Relaxed structures: P-43m Cu3NbS4(110) on I-42d CuGaS2(110)

2 cells of Cu3NbS4(110) on 2 of CuGaS2(110), with [1-10] along [1-10]; the film is strained by −2.6% and −4.0% in the plane and +2.3% along its normal. The learned potential PET-MAD placed the film on the substrate, for up to three pairs of terminations. DFT then relaxed up to 6 Å on each side of the interface, with the rest of the substrate held and the rest of the film rigid, and the same atoms of each slab alone.

The interface (54 Cu, 24 Ga, 10 Nb and 88 S atoms), relaxed in r2SCAN+rVV10:
176
Lattice="4.3727 6.0972 0 -8.5019 6.0972 0 0 0 56" pbc="T T F"
S -3.189 2.337 6.767
S -5.254 8.434 6.767
S -7.486 5.406 7.091
S -1.048 5.406 7.091
Cu -1.369 3.237 7.621
Ga -5.573 6.471 7.612
Ga 0.864 6.471 7.612
Cu -3.434 9.334 7.621
Cu -6.149 8.968 8.789
Cu 0.289 8.968 8.789
S 0.088 2.283 8.999
S -4.242 5.25 8.967
S 2.195 5.25 8.967
Ga -2.126 6.092 8.964
Ga 4.312 6.092 8.964
S -1.976 8.38 8.999
S -3.174 2.287 10.833
Ga -1.013 3.061 10.843
Cu -5.294 6.093 10.829
Cu 1.143 6.093 10.829
S -5.239 8.384 10.833
Ga -3.078 9.158 10.843
S -7.455 5.346 10.851
S -1.018 5.346 10.851
Cu 0 0 12.719
S 0.029 2.285 12.721
Ga -4.251 3.049 12.719
Ga 2.186 3.049 12.719
S -4.22 5.337 12.717
S 2.218 5.337 12.717
Cu -2.065 6.097 12.719
S -2.035 8.382 12.721
S -3.187 2.288 14.597
Cu -1.032 3.049 14.595
S -1.003 5.334 14.593
Ga -5.283 6.097 14.595
Ga 1.154 6.097 14.595
S -5.252 8.385 14.597
Cu -3.097 9.146 14.595
S -3.067 11.431 14.593
Ga 0 0 16.471
S 0.031 2.288 16.469
Cu -4.251 3.049 16.471
Cu 2.186 3.049 16.471
S -4.221 5.334 16.472
S 2.216 5.334 16.472
Ga -2.065 6.097 16.471
S -2.033 8.385 16.469
Ga -1.032 3.049 18.347
S -7.438 5.337 18.348
S -1.001 5.337 18.348
Cu -5.283 6.097 18.347
Cu 1.154 6.097 18.347
S -5.254 8.382 18.345
S 1.183 8.382 18.345
Ga -3.097 9.146 18.347
Cu 0 0 20.222
S 0.029 2.285 20.224
Ga -4.251 3.049 20.222
Ga 2.186 3.049 20.222
S -4.22 5.337 20.221
S 2.218 5.337 20.221
Cu -2.065 6.097 20.222
S -2.035 8.382 20.224
S -3.187 2.288 22.1
Cu -1.032 3.049 22.098
S -1.003 5.334 22.096
Ga -5.283 6.097 22.098
Ga 1.154 6.097 22.098
S -5.252 8.385 22.1
Cu -3.097 9.146 22.098
S -3.067 11.431 22.096
Ga 0.001 0.021 23.96
S 0.021 2.306 23.975
Cu 2.179 3.048 23.976
S -4.211 5.335 23.977
S 2.221 5.335 23.974
Ga -2.054 6.092 23.978
S -2.041 8.381 23.971
Cu 0.115 9.141 23.979
S -3.164 2.268 25.843
S -7.38 5.311 25.793
S -5.302 8.312 25.847
Ga -3.189 9.126 25.813
Ga -1.001 3.072 25.891
S -0.994 5.36 25.867
Cu 1.17 6.067 25.871
Cu -5.165 5.982 25.979
Ga -4.454 3.488 27.211
Cu -0.184 0.215 27.26
Ga 2.087 3.16 27.617
S 2.254 5.398 27.747
Cu -2.169 6.091 27.688
S -2.002 8.419 27.661
S -0.023 2.349 27.801
S -4.308 5.472 27.999
Cu -3.127 8.732 29.523
S -1.117 5.379 29.624
Cu 1.116 5.655 29.59
S -5.366 8.462 29.582
Nb -0.201 4.406 31.514
Nb -4.45 7.437 31.49
S -0.177 2.118 31.579
Cu 1.969 2.928 31.584
S -4.408 5.17 31.61
S 2.005 5.199 31.617
Cu -2.265 5.995 31.589
S -2.261 8.266 31.562
S -5.467 8.196 33.431
Cu -1.19 2.841 33.516
S -1.235 5.151 33.464
Cu -5.428 5.901 33.523
Cu 0.923 5.885 33.538
Cu -3.318 8.946 33.506
S 0.97 8.204 33.575
S -3.276 11.261 33.573
S -0.167 2.127 35.483
S 1.985 5.131 35.486
S -4.418 5.176 35.483
Cu 4.155 5.913 35.488
Nb 2.03 7.443 35.483
S -2.266 8.18 35.486
Cu -0.095 8.962 35.488
Nb -2.221 10.491 35.483
S 0.977 8.201 37.399
S -3.274 11.25 37.399
Cu -1.21 2.841 37.455
S -1.211 5.152 37.51
Cu -5.46 5.89 37.455
Cu 0.974 5.893 37.454
S -5.462 8.2 37.51
Cu -3.277 8.942 37.454
S -0.201 2.082 39.427
Cu 1.969 2.864 39.429
Nb -0.156 4.394 39.424
S -4.452 5.131 39.427
S 2.019 5.176 39.424
Cu -2.282 5.913 39.429
Nb -4.407 7.443 39.424
S -2.232 8.224 39.424
S -1.209 5.153 41.34
S -5.46 8.201 41.34
Cu -1.213 2.844 41.395
Cu -5.464 5.893 41.395
Cu 0.977 5.89 41.396
Cu -3.274 8.938 41.396
S 0.975 8.2 41.451
S -3.276 11.249 41.451
S -0.167 2.127 43.365
S 1.985 5.131 43.368
S -4.418 5.176 43.365
Cu 4.155 5.913 43.37
Nb 2.03 7.443 43.365
S -2.266 8.18 43.368
Cu -0.095 8.962 43.37
Nb -2.221 10.491 43.365
Cu 0.907 5.879 45.296
S 0.97 8.202 45.271
Cu -3.344 8.927 45.296
S -3.281 11.25 45.271
Cu -1.168 2.79 45.374
S -1.229 5.098 45.446
Cu -5.419 5.839 45.374
S -5.48 8.147 45.446
S 2.057 5.228 47.176
S -2.194 8.277 47.176
S -0.137 2.103 47.318
Cu 2.019 2.93 47.311
S -4.388 5.151 47.318
Cu -2.232 5.978 47.311
Nb -0.159 4.382 47.376
Nb -4.41 7.431 47.376
Cu 0.902 6.266 48.752
Cu -3.348 9.314 48.752
S -1.09 5.465 49.24
S -5.341 8.514 49.24

The strained slab of P-43m Cu3NbS4(110) alone (30 Cu, 10 Nb and 40 S atoms), relaxed in r2SCAN+rVV10:
80
Lattice="4.3727 6.0972 0 -8.5019 6.0972 0 0 0 33.6" pbc="T T F"
S -1.084 5.474 6.988
S -5.339 8.518 6.988
Cu 0.928 6.232 7.431
Cu -3.327 9.279 7.428
S -0.143 2.11 8.908
Cu 2.015 2.952 8.924
Nb -0.17 4.396 8.858
S -4.391 5.158 8.909
Cu -2.234 6.004 8.924
Nb -4.422 7.443 8.858
S 2.044 5.245 9.053
S -2.208 8.297 9.052
Cu -1.176 2.811 10.85
S -1.239 5.116 10.797
Cu -5.426 5.858 10.85
S -5.491 8.163 10.797
Cu 0.895 5.88 10.933
Cu -3.357 8.93 10.932
S 0.966 8.206 10.951
S -3.285 11.255 10.951
S -0.168 2.134 12.858
S 1.984 5.138 12.861
S -4.419 5.183 12.858
Cu 4.154 5.92 12.864
Nb 2.029 7.45 12.858
S -2.267 8.187 12.861
Cu -0.097 8.969 12.864
Nb -2.222 10.499 12.858
Cu -1.211 2.848 14.83
Cu -5.462 5.897 14.83
Cu 0.972 5.9 14.829
S 0.976 8.209 14.774
Cu -3.279 8.949 14.829
S -3.275 11.257 14.774
S -1.213 5.159 14.886
S -5.464 8.207 14.886
S -0.202 2.09 16.802
Cu 1.968 2.872 16.805
Nb -0.157 4.402 16.799
S -4.453 5.138 16.802
S 2.018 5.183 16.799
Cu -2.283 5.92 16.805
Nb -4.408 7.45 16.799
S -2.233 8.232 16.799
S -1.21 5.16 18.715
S -5.461 8.209 18.715
Cu -1.214 2.852 18.77
Cu -5.465 5.9 18.77
Cu 0.976 5.897 18.771
S 0.974 8.207 18.826
Cu -3.275 8.945 18.771
S -3.277 11.256 18.826
S -0.168 2.134 20.74
S 1.984 5.138 20.743
S -4.419 5.183 20.74
Cu 4.154 5.92 20.745
Nb 2.029 7.45 20.74
S -2.267 8.187 20.743
Cu -0.097 8.969 20.745
Nb -2.222 10.499 20.74
S 0.968 8.209 22.646
S -3.283 11.258 22.646
Cu -1.169 2.798 22.749
Cu -5.42 5.846 22.749
Cu 0.906 5.886 22.671
Cu -3.345 8.935 22.671
S -1.23 5.106 22.821
S -5.481 8.155 22.821
S 2.056 5.235 24.551
S -2.195 8.284 24.551
S -0.138 2.11 24.694
Cu 2.018 2.937 24.686
S -4.389 5.158 24.694
Cu -2.233 5.986 24.686
Nb -0.16 4.389 24.752
Nb -4.411 7.438 24.752
Cu 0.901 6.273 26.128
Cu -3.35 9.322 26.128
S -1.091 5.473 26.615
S -5.342 8.521 26.615
